Relaxed crystal structures

MoO3 (P21/c), relaxed in r2SCAN:
{"group": "P2_1/c", "cell": {"a": 7.192, "b": 7.62, "c": 10.526, "beta": 131.97}, "sites": [["Mo", "4e", 0.0389, 0.0436, 0.2871], ["Mo", "4e", 0.4589, 0.5349, 0.7083], ["O", "4e", 0.0221, 0.239, 0.7294], ["O", "4e", 0.2073, 0.0139, 0.9976], ["O", "4e", 0.2136, 0.0538, 0.5039], ["O", "4e", 0.284, 0.5351, 0.2835], ["O", "4e", 0.2864, 0.5357, 0.7883], ["O", "4e", 0.4894, 0.739, 0.2071]]}

Y2MoO5 (Pnma), relaxed in r2SCAN:
{"group": "Pnma", "cell": {"a": 9.543, "b": 6.505, "c": 5.828}, "sites": [["Y", "8d", 0.1735, 0.0008, 0.0309], ["Mo", "4c", 0.4989, 0.25, 0.9418], ["O", "4c", 0.0032, 0.25, 0.931], ["O", "4c", 0.183, 0.25, 0.3408], ["O", "4c", 0.2909, 0.25, 0.8201], ["O", "8d", 0.0888, 0.5311, 0.6563]]}

Mo2O5 (I-4), relaxed in r2SCAN:
{"group": "I-4", "cell": {"a": 15.534, "c": 3.787}, "sites": [["Mo", "2a", 0, 0, 0], ["Mo", "2c", 0, 0.5, 0.25], ["Mo", "8g", 0.0992, 0.2214, 0.0031], ["Mo", "8g", 0.1246, 0.6825, 0.9933], ["O", "2b", 0, 0, 0.5], ["O", "8g", 0.0172, 0.7216, 0.0005], ["O", "8g", 0.0491, 0.1188, 0.0014], ["O", "8g", 0.0571, 0.4239, 0.5056], ["O", "8g", 0.1126, 0.2532, 0.5035], ["O", "8g", 0.1496, 0.6614, 0.4956], ["O", "8g", 0.1747, 0.7884, 0.9949]]}

Mo9O26 (P2/c), relaxed in r2SCAN:
{"group": "P2/c", "cell": {"a": 14.589, "b": 4.078, "c": 16.906, "beta": 95.33}, "sites": [["Mo", "2e", 0, 0.0809, 0.25], ["Mo", "4g", 0.1113, 0.0837, 0.9559], ["Mo", "4g", 0.2213, 0.0887, 0.6621], ["Mo", "4g", 0.3348, 0.0895, 0.3676], ["Mo", "4g", 0.4528, 0.0937, 0.5823], ["O", "2a", 0, 0, 0], ["O", "2e", 0, 0.4966, 0.25], ["O", "4g", 0.0598, -0.0033, 0.3537], ["O", "4g", 0.1138, 0.0122, 0.7062], ["O", "4g", 0.1144, 0.5, 0.9574], ["O", "4g", 0.1722, 0.0078, 0.561], ["O", "4g", 0.2276, 0.4946, 0.1642], ["O", "4g", 0.2333, 0.004, 0.4183], ["O", "4g", 0.2867, 0.0129, 0.2675], ["O", "4g", 0.3391, 0.493, 0.8712], ["O", "4g", 0.3468, 0.012, 0.6229], ["O", "4g", 0.4206, 0.002, 0.4705], ["O", "4g", 0.454, 0.4882, 0.0782], ["O", "4g", 0.4602, 0.011, 0.8351]]}

Mo13O33 (C2), relaxed in r2SCAN:
{"group": "C2", "cell": {"a": 21.945, "b": 3.773, "c": 17.469, "beta": 123.44}, "sites": [["Mo", "2a", 0, 0, 0], ["Mo", "4c", 0.0375, 0.7539, 0.2892], ["Mo", "4c", 0.0833, 0.7516, 0.6194], ["Mo", "4c", 0.1303, 0.2573, 0.2312], ["Mo", "4c", 0.1331, 0.7441, 0.9545], ["Mo", "4c", 0.2039, 0.7527, 0.5288], ["Mo", "4c", 0.2485, 0.2477, 0.1358], ["O", "2b", 0, 0.7515, 0.5], ["O", "4c", 0.022, 0.7532, 0.6728], ["O", "4c", 0.0339, 0.2563, 0.1002], ["O", "4c", 0.0497, 0.2539, 0.2715], ["O", "4c", 0.0512, 0.7506, 0.8445], ["O", "4c", 0.0732, 0.7443, 0.0147], ["O", "4c", 0.0869, 0.2515, 0.6248], ["O", "4c", 0.1081, 0.7548, 0.2331], ["O", "4c", 0.1219, 0.7535, 0.4055], ["O", "4c", 0.1479, 0.7517, 0.5724], ["O", "4c", 0.1499, 0.2464, 0.9886], ["O", "4c", 0.1749, 0.7497, 0.7503], ["O", "4c", 0.1814, 0.2503, 0.1804], ["O", "4c", 0.1938, 0.7459, 0.9141], ["O", "4c", 0.2083, 0.2548, 0.3487], ["O", "4c", 0.2216, 0.253, 0.5198], ["O", "4c", 0.224, 0.7471, 0.1013]]}

Y3MoO6 (R-3), relaxed in r2SCAN:
{"group": "R-3", "cell": {"a": 9.479, "c": 10.902}, "sites": [["Y", "18f", 0.0416, 0.2665, 0.2045], ["Mo", "3a", 0, 0, 0], ["Mo", "3b", 0, 0, 0.5], ["O", "18f", 0.027, 0.2113, 0.4038], ["O", "18f", 0.0281, 0.1862, 0.878]]}

Y2Mo3O12 (Pba2), relaxed in r2SCAN:
{"group": "Pba2", "cell": {"a": 10.317, "b": 10.351, "c": 10.602}, "sites": [["Y", "4c", 0.1878, 0.4962, 0.7376], ["Y", "4c", 0.4932, 0.3124, 0.2631], ["Mo", "4c", 0.205, 0.488, 0.3568], ["Mo", "4c", 0.0026, 0.2062, 0.6431], ["Mo", "4c", 0.2421, 0.2436, -0.0001], ["O", "4c", 0.192, 0.4894, 0.5215], ["O", "4c", 0.4774, 0.3049, 0.4798], ["O", "4c", 0.1279, 0.0055, 0.3107], ["O", "4c", 0.4935, 0.1274, 0.6915], ["O", "4c", 0.159, 0.1526, 0.6814], ["O", "4c", 0.1548, 0.3347, 0.3052], ["O", "4c", 0.3814, 0.3833, 0.7199], ["O", "4c", 0.3861, 0.1143, 0.2909], ["O", "4c", 0.1219, 0.1709, 0.0938], ["O", "4c", 0.3177, 0.1252, 0.9059], ["O", "4c", 0.3552, 0.3193, 0.1002], ["O", "4c", 0.1694, 0.3577, 0.8993]]}
